Relaxed structures: I41/amd YPO4(110) on P63mc ZnO(11-20)

2 cells of YPO4(110) on 2 of ZnO(11-20), with [1-1-1] along [1-100]; the film is strained by +3.5% and −3.7% in the plane and +0.1% along its normal. The learned potential PET-MAD placed the film on the substrate, for up to three pairs of terminations. DFT then relaxed up to 6 Å on each side of the interface, with the rest of the substrate held and the rest of the film rigid, and the same atoms of each slab alone.

The interface (120 O, 16 P, 16 Y and 56 Zn atoms), relaxed in r2SCAN+rVV10:
208
Lattice="0 5.5981 0 -10.4037 0 0 0 0 56" pbc="T T F"
O -7.161 0.98 7.464
O -1.96 0.98 7.464
O -9.762 4.628 7.466
O -4.56 4.628 7.466
Zn -5.339 0.711 7.709
Zn -0.137 0.711 7.709
Zn -7.939 4.895 7.712
Zn -2.737 4.895 7.712
Zn -7.803 1.911 9.034
Zn -2.601 1.911 9.034
Zn -5.202 3.692 9.033
Zn 0 3.692 9.033
O -9.773 1.843 9.085
O -4.571 1.843 9.085
O -7.171 3.761 9.084
O -1.97 3.761 9.084
O -7.186 0.95 10.682
Zn -5.211 0.916 10.715
O -1.984 0.95 10.682
Zn -0.009 0.916 10.715
O -9.786 4.651 10.682
Zn -7.811 4.683 10.717
O -4.584 4.651 10.682
Zn -2.61 4.683 10.717
O -9.776 1.866 12.304
Zn -7.801 1.866 12.304
O -4.574 1.866 12.304
Zn -2.599 1.866 12.304
Zn -10.402 3.732 12.304
O -7.175 3.732 12.304
Zn -5.2 3.732 12.304
O -1.974 3.732 12.304
Zn -10.402 0.933 13.92
O -7.175 0.933 13.92
Zn -5.2 0.933 13.92
O -1.974 0.933 13.92
O -9.776 4.665 13.92
Zn -7.801 4.665 13.92
O -4.574 4.665 13.92
Zn -2.599 4.665 13.92
O -9.776 1.866 15.536
Zn -7.801 1.866 15.536
O -4.574 1.866 15.536
Zn -2.599 1.866 15.536
Zn -10.402 3.732 15.536
O -7.175 3.732 15.536
Zn -5.2 3.732 15.536
O -1.974 3.732 15.536
Zn -10.402 0.933 17.152
O -7.175 0.933 17.152
Zn -5.2 0.933 17.152
O -1.974 0.933 17.152
O -9.776 4.665 17.152
Zn -7.801 4.665 17.152
O -4.574 4.665 17.152
Zn -2.599 4.665 17.152
O -9.776 1.866 18.768
Zn -7.801 1.866 18.768
O -4.574 1.866 18.768
Zn -2.599 1.866 18.768
Zn -10.402 3.732 18.768
O -7.175 3.732 18.768
Zn -5.2 3.732 18.768
O -1.974 3.732 18.768
Zn -10.402 0.933 20.384
O -7.175 0.933 20.384
Zn -5.2 0.933 20.384
O -1.974 0.933 20.384
O -9.776 4.665 20.384
Zn -7.801 4.665 20.384
O -4.574 4.665 20.384
Zn -2.599 4.665 20.384
O -9.776 1.866 22
Zn -7.801 1.866 22
O -4.574 1.866 22
Zn -2.599 1.866 22
Zn -10.402 3.732 22
O -7.175 3.732 22
Zn -5.2 3.732 22
O -1.974 3.732 22
Zn -10.393 0.908 23.631
O -1.951 0.868 23.596
O -7.199 0.981 23.625
Zn -5.218 0.955 23.582
O -9.764 4.627 23.636
Zn -7.79 4.705 23.603
O -4.558 4.722 23.564
Zn -2.587 4.601 23.664
O -4.508 2.028 25.013
Zn -7.87 2.069 25.111
Zn -0.045 3.667 25.212
Zn -5.127 3.873 25.221
Zn -2.57 1.694 25.265
O -9.813 1.781 25.316
O -2 3.598 25.28
O -7.134 3.902 25.298
O -7.163 1.262 26.739
Zn -5.229 1.284 26.674
O -4.527 5.081 26.733
O -9.746 4.497 26.844
Zn -7.858 5.042 26.775
O -1.911 0.604 26.851
Zn -10.358 0.779 27.02
Zn -2.664 4.285 27.02
O -4.327 2.65 27.719
Zn -7.731 2.539 28.13
Zn -5.449 4.084 28.1
Zn -2.853 1.452 28.269
Zn -10.376 3.293 28.299
O -9.375 1.617 28.578
O -1.872 3.143 28.567
O -7.217 4.396 28.583
O -6.484 1.721 29.473
O -9.691 4.494 29.718
O -3.989 1.27 29.96
O -1.696 5.35 30.003
Y -8.099 0.359 30.396
P -5.347 1.718 30.511
Y -2.832 3.354 30.616
P -0.426 4.888 30.68
O -5.101 3.133 31.108
O -10.171 0.37 31.532
O -5.889 0.715 31.529
O -0.778 3.622 31.507
O -8.462 2.111 32.035
O -7.64 4.487 32.079
O -2.477 1.741 32.217
O -3.317 4.91 32.202
P -8.048 3.275 32.933
Y -0.254 1.946 33.011
Y -5.478 4.685 32.989
P -2.88 0.519 33.056
O -6.784 2.975 33.778
O -9.278 3.584 33.82
O -1.606 0.216 33.871
O -4.134 0.789 33.908
O -6.805 0.205 34.573
O -9.324 0.792 34.567
O -1.593 3.022 34.583
O -4.122 3.579 34.562
P -8.065 0.504 35.406
Y -5.466 1.905 35.448
P -2.864 3.303 35.406
Y -0.264 4.704 35.448
O -7.67 1.702 36.275
O -3.262 2.108 36.278
O -2.469 4.501 36.275
O -8.463 4.907 36.278
O -5.068 0.304 37.02
O -0.661 0.71 37.017
O -10.27 3.103 37.02
O -5.863 3.509 37.017
Y -2.863 0.506 37.847
Y -8.065 3.305 37.847
P -0.264 1.905 37.889
P -5.465 4.704 37.889
O -9.408 1.616 38.726
O -1.523 2.193 38.725
O -4.206 4.415 38.726
O -6.725 4.992 38.725
O -4.204 1.615 39.428
O -6.723 2.191 39.425
O -9.405 4.414 39.428
O -1.521 4.99 39.425
Y -8.067 0.506 40.305
P -5.464 1.903 40.263
Y -2.865 3.305 40.305
P -0.263 4.702 40.263
O -10.271 0.303 41.132
O -5.863 0.709 41.135
O -5.069 3.102 41.132
O -0.661 3.508 41.135
O -2.467 1.703 41.876
O -8.464 2.11 41.874
O -7.668 4.502 41.876
O -3.262 4.909 41.874
P -2.865 0.506 42.746
Y -0.263 1.905 42.704
P -8.066 3.305 42.746
Y -5.464 4.704 42.704
O -1.607 0.224 43.589
O -4.121 0.784 43.591
O -6.808 3.023 43.589
O -9.323 3.583 43.591
O -6.803 0.227 44.282
O -9.327 0.782 44.278
O -1.601 3.026 44.282
O -4.125 3.581 44.278
P -8.066 0.506 45.11
P -2.864 3.305 45.11
Y -5.466 1.906 45.193
Y -0.265 4.705 45.193
O -7.682 1.714 45.976
O -3.252 2.1 45.979
O -2.48 4.513 45.976
O -8.454 4.899 45.979
O -5.148 0.352 46.827
O -0.584 0.665 46.82
O -10.35 3.151 46.827
O -5.786 3.464 46.82
Y -2.864 0.508 47.487
Y -8.066 3.307 47.487
P -0.264 1.905 47.731
P -5.465 4.705 47.731
O -9.37 1.772 48.525
O -1.558 2.036 48.531
O -4.169 4.571 48.525
O -6.759 4.835 48.531

The strained slab of I41/amd YPO4(110) alone (64 O, 16 P and 16 Y atoms), relaxed in r2SCAN+rVV10:
96
Lattice="0 5.5981 0 -10.4037 0 0 0 0 32" pbc="T T F"
O -4.169 1.776 6.562
O -6.757 2.037 6.559
O -9.371 4.575 6.562
O -1.555 4.836 6.559
P -5.464 1.908 7.36
P -0.262 4.707 7.36
Y -8.065 0.509 7.577
Y -2.864 3.308 7.577
O -10.349 0.355 8.261
O -5.784 0.666 8.266
O -5.147 3.154 8.261
O -0.582 3.465 8.266
O -2.477 1.718 9.096
O -8.453 2.101 9.093
O -7.679 4.517 9.096
O -3.252 4.9 9.093
Y -0.262 1.908 9.887
Y -5.464 4.707 9.887
P -2.864 0.509 9.962
P -8.066 3.308 9.962
O -1.601 0.23 10.794
O -4.125 0.785 10.797
O -6.803 3.029 10.794
O -9.327 3.584 10.797
O -6.804 0.227 11.489
O -9.324 0.787 11.485
O -1.603 3.026 11.489
O -4.122 3.587 11.485
P -8.065 0.508 12.33
P -2.863 3.307 12.33
Y -5.465 1.909 12.372
Y -0.263 4.708 12.372
O -7.67 1.706 13.2
O -3.261 2.112 13.202
O -2.468 4.505 13.2
O -8.463 4.911 13.202
O -5.067 0.308 13.944
O -0.66 0.714 13.941
O -10.269 3.107 13.944
O -5.862 3.513 13.941
Y -2.863 0.51 14.772
P -0.263 1.909 14.813
Y -8.065 3.309 14.772
P -5.465 4.708 14.813
O -9.407 1.62 15.65
O -1.523 2.197 15.65
O -4.205 4.419 15.65
O -6.725 4.996 15.65
O -6.723 2.195 16.349
O -1.521 4.994 16.349
O -4.203 1.619 16.353
O -9.405 4.418 16.353
Y -8.066 0.51 17.229
P -5.464 1.907 17.187
Y -2.864 3.309 17.229
P -0.262 4.707 17.187
O -10.271 0.307 18.057
O -5.862 0.713 18.059
O -5.069 3.106 18.057
O -0.66 3.512 18.059
O -2.466 1.707 18.801
O -8.463 2.114 18.798
O -7.668 4.506 18.801
O -3.261 4.913 18.798
Y -0.262 1.909 19.629
Y -5.464 4.708 19.629
P -2.864 0.51 19.671
P -8.066 3.309 19.671
O -1.606 0.228 20.514
O -4.121 0.788 20.516
O -6.808 3.027 20.514
O -9.323 3.587 20.516
O -6.803 0.231 21.206
O -9.327 0.786 21.203
O -1.601 3.03 21.206
O -4.125 3.585 21.203
P -8.065 0.51 22.035
P -2.864 3.309 22.035
Y -5.466 1.91 22.117
Y -0.264 4.709 22.117
O -7.681 1.718 22.901
O -3.251 2.104 22.904
O -2.479 4.517 22.901
O -8.453 4.903 22.904
O -0.584 0.669 23.744
O -5.786 3.468 23.744
O -5.148 0.356 23.751
O -10.349 3.155 23.751
Y -2.863 0.512 24.411
Y -8.065 3.311 24.411
P -0.263 1.909 24.655
P -5.465 4.708 24.655
O -9.37 1.775 25.45
O -4.168 4.574 25.45
O -1.557 2.04 25.455
O -6.759 4.839 25.455
